Relaxed structures from a DFT study of an adlayer of NH2 on Co/Si-terminated CoSi(100)

They can include metastable forms and reference structures, such as a clean host or a free molecule. Learned potentials proposed many of the starting structures, and made any amorphous part.

A slab (Co48H2NSi48), relaxed in rev-vdW-DF2 with the first 48 atoms held:
99
Lattice="12.4992 0 0 -3.1248 9.3744 0 0 0 25" pbc="T T F"
Co 0 2.219 6
Co 6.25 2.219 6
Co 3.125 5.344 6
Co 9.374 5.344 6
Co 0 8.469 6
Co 6.25 8.469 6
Si 0.983 0 6.055
Si 7.232 0 6.055
Si 4.107 3.125 6.055
Si 10.357 3.125 6.055
Si 0.983 6.25 6.055
Si 7.232 6.25 6.055
Si 4.687 0.58 6.874
Si 10.937 0.58 6.874
Co 2.468 1.562 6.929
Co 8.718 1.562 6.929
Si 1.562 3.704 6.874
Si 7.812 3.704 6.874
Co -0.657 4.687 6.929
Co 5.593 4.687 6.929
Si -1.562 6.829 6.874
Si 4.687 6.829 6.874
Co 2.468 7.812 6.929
Co 8.718 7.812 6.929
Co 4.687 2.468 8.21
Co 10.937 2.468 8.21
Co 1.562 5.593 8.21
Co 7.812 5.593 8.21
Co -1.562 8.718 8.21
Co 4.687 8.718 8.21
Si 0.58 1.562 8.264
Si 6.829 1.562 8.264
Si 3.704 4.687 8.264
Si 9.954 4.687 8.264
Si 0.58 7.812 8.264
Si 6.829 7.812 8.264
Co 5.344 0 9.139
Co 11.594 0 9.139
Si 3.125 0.983 9.084
Si 9.374 0.983 9.084
Co 2.219 3.125 9.139
Co 8.469 3.125 9.139
Si 0 4.107 9.084
Si 6.25 4.107 9.084
Co -0.906 6.25 9.139
Co 5.344 6.25 9.139
Si 3.125 7.232 9.084
Si 9.374 7.232 9.084
Co 0.008 2.217 10.425
Co 6.263 2.217 10.419
Co 3.136 5.336 10.423
Co 9.386 5.347 10.428
Co 0.018 8.473 10.43
Co 6.262 8.464 10.426
Si 0.991 0 10.492
Si 4.103 3.118 10.497
Si 10.354 3.132 10.49
Si 0.984 6.243 10.488
Si 7.233 6.25 10.496
Si 4.11 9.372 10.492
Si 4.713 0.568 11.289
Si 10.935 0.571 11.299
Co 8.732 1.536 11.309
Si 1.568 3.693 11.317
Si 7.817 3.696 11.301
Co -0.646 4.675 11.309
Co 5.606 4.655 11.315
Si -1.555 6.832 11.308
Si 4.695 6.813 11.3
Co 2.487 7.774 11.306
Co 8.739 7.791 11.312
Co 2.49 1.542 11.362
Co 4.723 2.47 12.607
Co 10.971 2.503 12.604
Co 1.602 5.608 12.606
Co 7.857 5.615 12.614
Co 4.739 8.731 12.605
Co -1.507 8.756 12.62
Si 0.572 1.565 12.745
Si 6.86 1.549 12.848
Si 3.718 4.647 12.835
Si 9.985 4.683 12.848
Si 0.618 7.794 12.85
Si 6.863 7.794 12.846
Co 8.465 3.076 13.401
Co -0.92 6.22 13.423
Co 5.334 6.186 13.403
Co 2.246 9.312 13.382
Co 8.461 9.335 13.404
Si 3.266 0.874 13.53
Si 9.472 0.948 13.47
Co 2.141 3.126 13.521
Si 0.059 4.103 13.494
Si 6.344 4.058 13.466
Si 3.225 7.179 13.461
Si 9.469 7.217 13.476
N 2.572 1.731 14.976
H 1.758 1.332 15.453
H 3.255 2.061 15.664

A slab (Co48H2NSi48), relaxed in rev-vdW-DF2 with the first 48 atoms held:
99
Lattice="12.4992 0 0 -3.1248 9.3744 0 0 0 25" pbc="T T F"
Co 0 2.219 6
Co 6.25 2.219 6
Co 3.125 5.344 6
Co 9.374 5.344 6
Co 0 8.469 6
Co 6.25 8.469 6
Si 0.983 0 6.055
Si 7.232 0 6.055
Si 4.107 3.125 6.055
Si 10.357 3.125 6.055
Si 0.983 6.25 6.055
Si 7.232 6.25 6.055
Si 4.687 0.58 6.874
Si 10.937 0.58 6.874
Co 2.468 1.562 6.929
Co 8.718 1.562 6.929
Si 1.562 3.704 6.874
Si 7.812 3.704 6.874
Co -0.657 4.687 6.929
Co 5.593 4.687 6.929
Si -1.562 6.829 6.874
Si 4.687 6.829 6.874
Co 2.468 7.812 6.929
Co 8.718 7.812 6.929
Co 4.687 2.468 8.21
Co 10.937 2.468 8.21
Co 1.562 5.593 8.21
Co 7.812 5.593 8.21
Co -1.562 8.718 8.21
Co 4.687 8.718 8.21
Si 0.58 1.562 8.264
Si 6.829 1.562 8.264
Si 3.704 4.687 8.264
Si 9.954 4.687 8.264
Si 0.58 7.812 8.264
Si 6.829 7.812 8.264
Co 5.344 0 9.139
Co 11.594 0 9.139
Si 3.125 0.983 9.084
Si 9.374 0.983 9.084
Co 2.219 3.125 9.139
Co 8.469 3.125 9.139
Si 0 4.107 9.084
Si 6.25 4.107 9.084
Co -0.906 6.25 9.139
Co 5.344 6.25 9.139
Si 3.125 7.232 9.084
Si 9.374 7.232 9.084
Co 0.01 2.218 10.427
Co 6.264 2.22 10.419
Co 3.138 5.343 10.419
Co 9.388 5.342 10.428
Co 0.01 8.466 10.428
Co 6.26 8.464 10.426
Si 0.98 0 10.494
Si 4.112 3.122 10.485
Si 10.358 3.127 10.496
Si 0.985 6.249 10.503
Si 7.233 6.25 10.486
Si 4.108 9.369 10.484
Si 4.69 0.574 11.295
Si 10.938 0.57 11.303
Co 2.481 1.541 11.306
Co 8.729 1.538 11.304
Si 1.566 3.704 11.302
Si 7.817 3.696 11.304
Co -0.628 4.665 11.314
Co 5.613 4.669 11.316
Si -1.556 6.822 11.306
Si 4.695 6.803 11.338
Co 2.477 7.788 11.312
Co 8.729 7.784 11.313
Co 4.736 2.482 12.602
Co 10.981 2.489 12.613
Co 1.645 5.641 12.641
Co 7.851 5.618 12.607
Co -1.522 8.743 12.612
Co 4.708 8.722 12.587
Si 0.605 1.545 12.846
Si 3.74 4.644 12.765
Si 9.985 4.676 12.838
Si 6.833 7.774 12.836
Si 6.87 1.545 12.854
Si 0.604 7.81 12.861
Co 2.21 3.08 13.405
Co 8.47 3.076 13.398
Co -0.911 6.201 13.411
Co 2.208 9.349 13.399
Co 8.447 9.319 13.404
Si 9.451 0.934 13.465
Si 3.213 0.954 13.465
Si 0.107 4.082 13.472
Si 6.356 4.053 13.496
Co 5.355 6.127 13.503
Si 9.468 7.196 13.472
Si 3.159 7.25 13.564
N 4.123 6.655 15.008
H 3.747 5.883 15.566
H 4.496 7.387 15.619

A slab (Co48H8N4Si48), relaxed in rev-vdW-DF2 with the first 48 atoms held:
108
Lattice="12.4992 0 0 -3.1248 9.3744 0 0 0 25" pbc="T T F"
Co 0 2.219 6
Co 6.25 2.219 6
Co 3.125 5.344 6
Co 9.374 5.344 6
Co 0 8.469 6
Co 6.25 8.469 6
Si 0.983 0 6.055
Si 7.232 0 6.055
Si 4.107 3.125 6.055
Si 10.357 3.125 6.055
Si 0.983 6.25 6.055
Si 7.232 6.25 6.055
Si 4.687 0.58 6.874
Si 10.937 0.58 6.874
Co 2.468 1.562 6.929
Co 8.718 1.562 6.929
Si 1.562 3.704 6.874
Si 7.812 3.704 6.874
Co -0.657 4.687 6.929
Co 5.593 4.687 6.929
Si -1.562 6.829 6.874
Si 4.687 6.829 6.874
Co 2.468 7.812 6.929
Co 8.718 7.812 6.929
Co 4.687 2.468 8.21
Co 10.937 2.468 8.21
Co 1.562 5.593 8.21
Co 7.812 5.593 8.21
Co -1.562 8.718 8.21
Co 4.687 8.718 8.21
Si 0.58 1.562 8.264
Si 6.829 1.562 8.264
Si 3.704 4.687 8.264
Si 9.954 4.687 8.264
Si 0.58 7.812 8.264
Si 6.829 7.812 8.264
Co 5.344 0 9.139
Co 11.594 0 9.139
Si 3.125 0.983 9.084
Si 9.374 0.983 9.084
Co 2.219 3.125 9.139
Co 8.469 3.125 9.139
Si 0 4.107 9.084
Si 6.25 4.107 9.084
Co -0.906 6.25 9.139
Co 5.344 6.25 9.139
Si 3.125 7.232 9.084
Si 9.374 7.232 9.084
Co 0.012 2.219 10.419
Co 6.26 2.221 10.419
Co 3.136 5.342 10.415
Co 9.387 5.346 10.425
Co 0.017 8.467 10.418
Co 6.263 8.476 10.427
Si 7.237 0.005 10.49
Si 4.1 3.124 10.493
Si 10.358 3.118 10.49
Si 0.979 6.235 10.496
Si 7.238 6.248 10.485
Si -2.138 9.358 10.49
Si 4.698 0.554 11.286
Si 10.96 0.57 11.31
Co 2.486 1.516 11.35
Si 1.586 3.678 11.304
Si 7.811 3.699 11.323
Co -0.636 4.652 11.35
Co 5.598 4.667 11.309
Si -1.532 6.81 11.312
Si 4.684 6.821 11.3
Co 2.484 7.771 11.305
Co 8.744 7.784 11.346
Co 8.734 1.549 11.356
Co 4.71 2.469 12.589
Co 10.955 2.498 12.606
Co 1.595 5.583 12.6
Co 7.841 5.638 12.604
Co -1.522 8.721 12.601
Co 4.73 8.759 12.609
Si 0.558 1.536 12.751
Si 6.818 1.577 12.754
Si 9.932 4.664 12.75
Si 6.831 7.816 12.75
Si 3.724 4.662 12.859
Si 0.6 7.774 12.861
Co 2.203 3.079 13.447
Co 5.328 6.214 13.407
Co 2.236 9.309 13.373
Si 3.255 0.862 13.529
Si 9.503 0.908 13.549
Co 8.396 3.129 13.52
Si 6.311 4.097 13.482
Co -0.928 6.204 13.468
Si 3.219 7.183 13.454
Co 8.457 9.341 13.467
Si 0.116 4.002 13.556
Si 9.498 7.149 13.557
N 2.582 1.726 14.987
N 8.74 1.714 14.997
N -0.569 4.856 15.016
N 8.765 7.965 15.014
H 7.901 1.299 15.411
H 7.921 7.569 15.439
H 1.75 1.364 15.46
H -1.406 4.497 15.482
H 3.274 2.044 15.67
H 9.391 2.002 15.732
H 0.117 5.176 15.703
H 9.427 8.251 15.739

A slab (Co48H8N4Si48), relaxed in rev-vdW-DF2 with the first 48 atoms held:
108
Lattice="12.4992 0 0 -3.1248 9.3744 0 0 0 25" pbc="T T F"
Co 0 2.219 6
Co 6.25 2.219 6
Co 3.125 5.344 6
Co 9.374 5.344 6
Co 0 8.469 6
Co 6.25 8.469 6
Si 0.983 0 6.055
Si 7.232 0 6.055
Si 4.107 3.125 6.055
Si 10.357 3.125 6.055
Si 0.983 6.25 6.055
Si 7.232 6.25 6.055
Si 4.687 0.58 6.874
Si 10.937 0.58 6.874
Co 2.468 1.562 6.929
Co 8.718 1.562 6.929
Si 1.562 3.704 6.874
Si 7.812 3.704 6.874
Co -0.657 4.687 6.929
Co 5.593 4.687 6.929
Si -1.562 6.829 6.874
Si 4.687 6.829 6.874
Co 2.468 7.812 6.929
Co 8.718 7.812 6.929
Co 4.687 2.468 8.21
Co 10.937 2.468 8.21
Co 1.562 5.593 8.21
Co 7.812 5.593 8.21
Co -1.562 8.718 8.21
Co 4.687 8.718 8.21
Si 0.58 1.562 8.264
Si 6.829 1.562 8.264
Si 3.704 4.687 8.264
Si 9.954 4.687 8.264
Si 0.58 7.812 8.264
Si 6.829 7.812 8.264
Co 5.344 0 9.139
Co 11.594 0 9.139
Si 3.125 0.983 9.084
Si 9.374 0.983 9.084
Co 2.219 3.125 9.139
Co 8.469 3.125 9.139
Si 0 4.107 9.084
Si 6.25 4.107 9.084
Co -0.906 6.25 9.139
Co 5.344 6.25 9.139
Si 3.125 7.232 9.084
Si 9.374 7.232 9.084
Co 0.017 2.223 10.421
Co 6.267 2.223 10.421
Co 3.133 5.343 10.418
Co 9.383 5.343 10.418
Co 0.016 8.469 10.425
Co 6.266 8.469 10.425
Si 4.11 3.123 10.49
Si 10.359 3.123 10.49
Si 0.974 6.245 10.494
Si 7.224 6.245 10.494
Si -2.133 9.366 10.487
Si 4.117 9.366 10.487
Si 4.703 0.563 11.29
Si 10.953 0.563 11.29
Co 2.498 1.526 11.348
Co 8.747 1.526 11.348
Si 1.581 3.688 11.303
Si 7.831 3.688 11.303
Si -1.554 6.817 11.324
Si 4.696 6.817 11.324
Co 2.482 7.782 11.305
Co 8.732 7.782 11.305
Co -0.649 4.666 11.358
Co 5.6 4.666 11.358
Co 4.724 2.484 12.597
Co 10.973 2.484 12.597
Co 1.57 5.607 12.602
Co 7.819 5.607 12.602
Co -1.515 8.742 12.604
Co 4.735 8.742 12.604
Si 0.58 1.561 12.752
Si 6.83 1.561 12.752
Si 3.678 4.679 12.751
Si 9.928 4.679 12.751
Si 0.6 7.785 12.857
Si 6.85 7.785 12.857
Co 2.235 9.321 13.39
Co 8.485 9.321 13.39
Si 3.264 0.885 13.531
Si 9.514 0.886 13.531
Co 2.212 3.09 13.451
Co 8.462 3.09 13.452
Si 0.115 4.006 13.544
Si 6.364 4.006 13.544
Co -0.983 6.245 13.519
Co 5.266 6.245 13.519
Si 3.19 7.206 13.476
Si 9.44 7.206 13.476
N 2.545 1.707 14.991
N 8.794 1.707 14.991
N -0.592 4.855 14.996
N 5.657 4.854 14.996
H 1.71 1.305 15.427
H 7.959 1.304 15.427
H -1.427 4.484 15.456
H 4.822 4.483 15.456
H 3.215 1.994 15.707
H 9.464 1.995 15.708
H 0.089 5.174 15.69
H 6.339 5.173 15.69

A slab (Co48H8N4Si48), relaxed in rev-vdW-DF2 with the first 48 atoms held:
108
Lattice="12.4992 0 0 -3.1248 9.3744 0 0 0 25" pbc="T T F"
Co 0 2.219 6
Co 6.25 2.219 6
Co 3.125 5.344 6
Co 9.374 5.344 6
Co 0 8.469 6
Co 6.25 8.469 6
Si 0.983 0 6.055
Si 7.232 0 6.055
Si 4.107 3.125 6.055
Si 10.357 3.125 6.055
Si 0.983 6.25 6.055
Si 7.232 6.25 6.055
Si 4.687 0.58 6.874
Si 10.937 0.58 6.874
Co 2.468 1.562 6.929
Co 8.718 1.562 6.929
Si 1.562 3.704 6.874
Si 7.812 3.704 6.874
Co -0.657 4.687 6.929
Co 5.593 4.687 6.929
Si -1.562 6.829 6.874
Si 4.687 6.829 6.874
Co 2.468 7.812 6.929
Co 8.718 7.812 6.929
Co 4.687 2.468 8.21
Co 10.937 2.468 8.21
Co 1.562 5.593 8.21
Co 7.812 5.593 8.21
Co -1.562 8.718 8.21
Co 4.687 8.718 8.21
Si 0.58 1.562 8.264
Si 6.829 1.562 8.264
Si 3.704 4.687 8.264
Si 9.954 4.687 8.264
Si 0.58 7.812 8.264
Si 6.829 7.812 8.264
Co 5.344 0 9.139
Co 11.594 0 9.139
Si 3.125 0.983 9.084
Si 9.374 0.983 9.084
Co 2.219 3.125 9.139
Co 8.469 3.125 9.139
Si 0 4.107 9.084
Si 6.25 4.107 9.084
Co -0.906 6.25 9.139
Co 5.344 6.25 9.139
Si 3.125 7.232 9.084
Si 9.374 7.232 9.084
Co 0.015 2.228 10.421
Co 6.26 2.213 10.417
Co 3.141 5.348 10.419
Co 9.384 5.341 10.423
Co 0.014 8.465 10.424
Co 6.269 8.476 10.422
Si 4.103 3.117 10.488
Si 10.356 3.126 10.494
Si 0.985 6.237 10.495
Si 7.231 6.249 10.485
Si -2.135 9.372 10.481
Si 4.111 9.366 10.496
Si 4.707 0.552 11.303
Si 10.951 0.572 11.29
Co 2.489 1.533 11.343
Si 1.592 3.694 11.312
Si 7.813 3.686 11.313
Co 5.6 4.654 11.305
Si -1.558 6.819 11.322
Si 4.709 6.813 11.294
Co 8.733 7.787 11.302
Co 8.734 1.535 11.362
Co -0.643 4.669 11.362
Co 2.497 7.768 11.352
Co 4.704 2.473 12.591
Co 10.963 2.491 12.602
Co 1.593 5.604 12.609
Co 7.839 5.618 12.593
Co 4.736 8.716 12.602
Co -1.525 8.762 12.598
Si 6.809 1.545 12.752
Si 0.575 1.571 12.751
Si 9.934 4.68 12.752
Si 0.566 7.786 12.752
Si 3.72 4.657 12.86
Si 6.866 7.803 12.874
Co 5.356 6.185 13.391
Co 2.214 9.33 13.448
Co 8.487 9.334 13.387
Si 9.506 0.878 13.521
Co 2.198 3.088 13.471
Co 8.409 3.118 13.495
Si 0.114 4.019 13.546
Si 6.315 4.062 13.469
Co -0.975 6.248 13.515
Si 3.254 7.121 13.527
Si 9.45 7.222 13.477
Si 3.253 0.888 13.555
N 2.538 1.721 15.01
N 8.792 1.713 14.978
N -0.613 4.848 15.001
N 2.566 7.96 14.994
H 7.951 1.331 15.419
H -1.46 4.471 15.435
H 1.726 7.589 15.446
H 1.706 1.327 15.459
H 3.212 2.036 15.713
H 9.466 1.998 15.692
H 0.056 5.135 15.72
H 3.249 8.246 15.699

A slab (Co48H8N4Si48), relaxed in rev-vdW-DF2 with the first 48 atoms held:
108
Lattice="12.4992 0 0 -3.1248 9.3744 0 0 0 25" pbc="T T F"
Co 0 2.219 6
Co 6.25 2.219 6
Co 3.125 5.344 6
Co 9.374 5.344 6
Co 0 8.469 6
Co 6.25 8.469 6
Si 0.983 0 6.055
Si 7.232 0 6.055
Si 4.107 3.125 6.055
Si 10.357 3.125 6.055
Si 0.983 6.25 6.055
Si 7.232 6.25 6.055
Si 4.687 0.58 6.874
Si 10.937 0.58 6.874
Co 2.468 1.562 6.929
Co 8.718 1.562 6.929
Si 1.562 3.704 6.874
Si 7.812 3.704 6.874
Co -0.657 4.687 6.929
Co 5.593 4.687 6.929
Si -1.562 6.829 6.874
Si 4.687 6.829 6.874
Co 2.468 7.812 6.929
Co 8.718 7.812 6.929
Co 4.687 2.468 8.21
Co 10.937 2.468 8.21
Co 1.562 5.593 8.21
Co 7.812 5.593 8.21
Co -1.562 8.718 8.21
Co 4.687 8.718 8.21
Si 0.58 1.562 8.264
Si 6.829 1.562 8.264
Si 3.704 4.687 8.264
Si 9.954 4.687 8.264
Si 0.58 7.812 8.264
Si 6.829 7.812 8.264
Co 5.344 0 9.139
Co 11.594 0 9.139
Si 3.125 0.983 9.084
Si 9.374 0.983 9.084
Co 2.219 3.125 9.139
Co 8.469 3.125 9.139
Si 0 4.107 9.084
Si 6.25 4.107 9.084
Co -0.906 6.25 9.139
Co 5.344 6.25 9.139
Si 3.125 7.232 9.084
Si 9.374 7.232 9.084
Co 0.016 2.224 10.412
Co 6.261 2.218 10.425
Co 9.39 5.34 10.41
Co 3.14 5.353 10.429
Co 0.007 8.469 10.425
Co 6.264 8.468 10.42
Si 0.981 0.003 10.479
Si 4.115 3.126 10.486
Si 10.357 3.115 10.49
Si 7.232 6.234 10.501
Si 0.988 6.258 10.482
Si 4.106 9.361 10.496
Si 4.682 0.575 11.324
Si 10.955 0.558 11.282
Co 8.736 1.518 11.348
Co 2.473 1.551 11.3
Si 1.557 3.703 11.303
Si 7.838 3.684 11.306
Co -0.644 4.668 11.317
Si -1.566 6.798 11.33
Si 4.72 6.82 11.312
Co 8.72 7.772 11.303
Co 5.629 4.66 11.353
Co 2.479 7.798 11.362
Co 10.979 2.448 12.588
Co 4.717 2.511 12.605
Co 1.594 5.641 12.605
Co 7.877 5.608 12.622
Co -1.554 8.727 12.574
Co 4.715 8.726 12.613
Si 3.702 4.694 12.743
Si 6.809 1.534 12.761
Si 9.982 4.626 12.787
Si 0.548 7.808 12.751
Si 0.618 1.556 12.88
Si 6.843 7.784 12.885
Co 2.209 3.103 13.406
Co 8.461 3.072 13.445
Co 8.481 9.32 13.373
Co 5.253 0.005 13.522
Si 9.496 0.864 13.517
Si 3.171 0.979 13.481
Si 0.093 4.057 13.485
Co -0.897 6.14 13.492
Co 5.321 6.213 13.479
Si 3.241 7.152 13.543
Si 9.4 7.206 13.528
Si 6.387 4.016 13.555
N 8.856 1.717 14.994
N 5.658 4.838 15.009
N -2.138 6.658 14.999
N 2.492 7.964 14.994
H 4.823 4.44 15.447
H 1.66 7.541 15.417
H 8.03 1.356 15.479
H 9.999 5.88 15.557
H -1.799 7.412 15.604
H 9.563 2.022 15.668
H 6.321 5.154 15.721
H 3.151 8.251 15.721

A slab (Co48H12N6Si48), relaxed in rev-vdW-DF2 with the first 48 atoms held:
114
Lattice="12.4992 0 0 -3.1248 9.3744 0 0 0 25" pbc="T T F"
Co 0 2.219 6
Co 6.25 2.219 6
Co 3.125 5.344 6
Co 9.374 5.344 6
Co 0 8.469 6
Co 6.25 8.469 6
Si 0.983 0 6.055
Si 7.232 0 6.055
Si 4.107 3.125 6.055
Si 10.357 3.125 6.055
Si 0.983 6.25 6.055
Si 7.232 6.25 6.055
Si 4.687 0.58 6.874
Si 10.937 0.58 6.874
Co 2.468 1.562 6.929
Co 8.718 1.562 6.929
Si 1.562 3.704 6.874
Si 7.812 3.704 6.874
Co -0.657 4.687 6.929
Co 5.593 4.687 6.929
Si -1.562 6.829 6.874
Si 4.687 6.829 6.874
Co 2.468 7.812 6.929
Co 8.718 7.812 6.929
Co 4.687 2.468 8.21
Co 10.937 2.468 8.21
Co 1.562 5.593 8.21
Co 7.812 5.593 8.21
Co -1.562 8.718 8.21
Co 4.687 8.718 8.21
Si 0.58 1.562 8.264
Si 6.829 1.562 8.264
Si 3.704 4.687 8.264
Si 9.954 4.687 8.264
Si 0.58 7.812 8.264
Si 6.829 7.812 8.264
Co 5.344 0 9.139
Co 11.594 0 9.139
Si 3.125 0.983 9.084
Si 9.374 0.983 9.084
Co 2.219 3.125 9.139
Co 8.469 3.125 9.139
Si 0 4.107 9.084
Si 6.25 4.107 9.084
Co -0.906 6.25 9.139
Co 5.344 6.25 9.139
Si 3.125 7.232 9.084
Si 9.374 7.232 9.084
Co 0.015 2.224 10.418
Co 6.265 2.224 10.418
Co 3.14 5.348 10.418
Co 9.389 5.349 10.418
Co 0.015 8.473 10.418
Co 6.265 8.473 10.418
Si 4.108 3.116 10.489
Si 10.358 3.116 10.489
Si 0.983 6.24 10.489
Si 7.233 6.241 10.489
Si -2.142 9.365 10.489
Si 4.108 9.365 10.489
Si 4.707 0.56 11.31
Si 10.957 0.56 11.31
Co 2.485 1.526 11.347
Co 8.735 1.526 11.347
Si 1.583 3.684 11.31
Si 7.832 3.684 11.31
Co -0.639 4.651 11.347
Co 5.61 4.651 11.347
Si -1.542 6.809 11.31
Si 4.708 6.809 11.31
Co 2.485 7.776 11.347
Co 8.735 7.776 11.347
Co 4.712 2.486 12.592
Co 10.961 2.486 12.592
Co 1.587 5.612 12.592
Co 7.836 5.612 12.592
Co -1.538 8.737 12.593
Co 4.712 8.736 12.592
Si 0.561 1.548 12.756
Si 6.81 1.548 12.755
Si 3.686 4.673 12.755
Si 9.935 4.673 12.755
Si 0.561 7.797 12.755
Si 6.811 7.798 12.755
Si 3.245 0.888 13.544
Si 9.495 0.888 13.544
Co 2.207 3.086 13.458
Co 8.457 3.086 13.458
Si 0.121 4.013 13.544
Si 6.37 4.013 13.544
Co -0.918 6.211 13.458
Co 5.332 6.211 13.458
Si 3.245 7.138 13.544
Si 9.495 7.138 13.544
Co 2.207 9.335 13.458
Co 8.457 9.335 13.458
N 2.513 1.708 15.005
N 8.763 1.707 15.005
N -0.611 4.832 15.005
N 5.637 4.831 15.005
N 2.514 7.957 15.005
N 8.763 7.957 15.005
H 1.658 1.329 15.42
H 7.906 1.327 15.419
H -1.467 4.452 15.419
H 4.781 4.452 15.418
H 1.658 7.577 15.419
H 7.907 7.577 15.419
H 3.175 1.985 15.734
H 9.423 1.983 15.736
H 0.05 5.109 15.736
H 6.297 5.108 15.736
H 3.174 8.234 15.736
H 9.424 8.234 15.735

A slab (Co48H12N6Si48), relaxed in rev-vdW-DF2 with the first 48 atoms held:
114
Lattice="12.4992 0 0 -3.1248 9.3744 0 0 0 25" pbc="T T F"
Co 0 2.219 6
Co 6.25 2.219 6
Co 3.125 5.344 6
Co 9.374 5.344 6
Co 0 8.469 6
Co 6.25 8.469 6
Si 0.983 0 6.055
Si 7.232 0 6.055
Si 4.107 3.125 6.055
Si 10.357 3.125 6.055
Si 0.983 6.25 6.055
Si 7.232 6.25 6.055
Si 4.687 0.58 6.874
Si 10.937 0.58 6.874
Co 2.468 1.562 6.929
Co 8.718 1.562 6.929
Si 1.562 3.704 6.874
Si 7.812 3.704 6.874
Co -0.657 4.687 6.929
Co 5.593 4.687 6.929
Si -1.562 6.829 6.874
Si 4.687 6.829 6.874
Co 2.468 7.812 6.929
Co 8.718 7.812 6.929
Co 4.687 2.468 8.21
Co 10.937 2.468 8.21
Co 1.562 5.593 8.21
Co 7.812 5.593 8.21
Co -1.562 8.718 8.21
Co 4.687 8.718 8.21
Si 0.58 1.562 8.264
Si 6.829 1.562 8.264
Si 3.704 4.687 8.264
Si 9.954 4.687 8.264
Si 0.58 7.812 8.264
Si 6.829 7.812 8.264
Co 5.344 0 9.139
Co 11.594 0 9.139
Si 3.125 0.983 9.084
Si 9.374 0.983 9.084
Co 2.219 3.125 9.139
Co 8.469 3.125 9.139
Si 0 4.107 9.084
Si 6.25 4.107 9.084
Co -0.906 6.25 9.139
Co 5.344 6.25 9.139
Si 3.125 7.232 9.084
Si 9.374 7.232 9.084
Co 0.02 2.235 10.419
Co 6.268 2.223 10.42
Co 3.134 5.347 10.421
Co 9.387 5.344 10.42
Co 0.012 8.463 10.427
Co 6.262 8.47 10.419
Si 4.113 3.118 10.485
Si 10.358 3.13 10.491
Si 0.98 6.25 10.49
Si 7.224 6.24 10.497
Si -2.134 9.367 10.476
Si 4.108 9.362 10.492
Si 4.707 0.556 11.311
Si 10.94 0.572 11.27
Co 2.494 1.52 11.337
Co 8.735 1.528 11.348
Si 1.594 3.7 11.298
Si 7.834 3.687 11.309
Si -1.57 6.802 11.341
Si 4.708 6.811 11.312
Co 8.719 7.787 11.291
Co -0.666 4.69 11.393
Co 5.617 4.655 11.353
Co 2.486 7.778 11.351
Co 4.713 2.486 12.586
Co 10.97 2.474 12.587
Co 1.55 5.635 12.61
Co 7.843 5.622 12.614
Co -1.543 8.7 12.582
Co 4.711 8.72 12.601
Si 3.674 4.682 12.749
Si 0.594 1.544 12.752
Si 6.807 1.54 12.759
Si 9.935 4.669 12.776
Si 0.558 7.792 12.774
Si 6.825 7.802 12.881
Co 2.238 3.068 13.421
Co 8.462 9.355 13.357
Si 9.486 0.882 13.512
Co 8.457 3.085 13.454
Si 0.146 3.938 13.485
Si 6.367 4.004 13.544
Co 5.31 6.208 13.469
Si 9.313 7.249 13.5
Co 2.197 9.331 13.463
Si 3.242 0.893 13.551
Si 3.228 7.14 13.556
Co -0.974 6.216 13.694
N 2.525 1.722 15.017
N 8.797 1.692 14.996
N -0.457 4.713 15
N 5.641 4.832 15.002
N 10.186 6.874 15.049
N 2.535 7.969 15.029
H 7.951 1.313 15.43
H 1.666 1.362 15.442
H 4.793 4.455 15.435
H -1.274 4.313 15.474
H 1.689 7.6 15.472
H -2.026 7.691 15.593
H 3.193 2.006 15.738
H 9.478 1.957 15.712
H 0.274 4.955 15.673
H 6.306 5.144 15.714
H 9.838 6.128 15.66
H 3.216 8.253 15.738
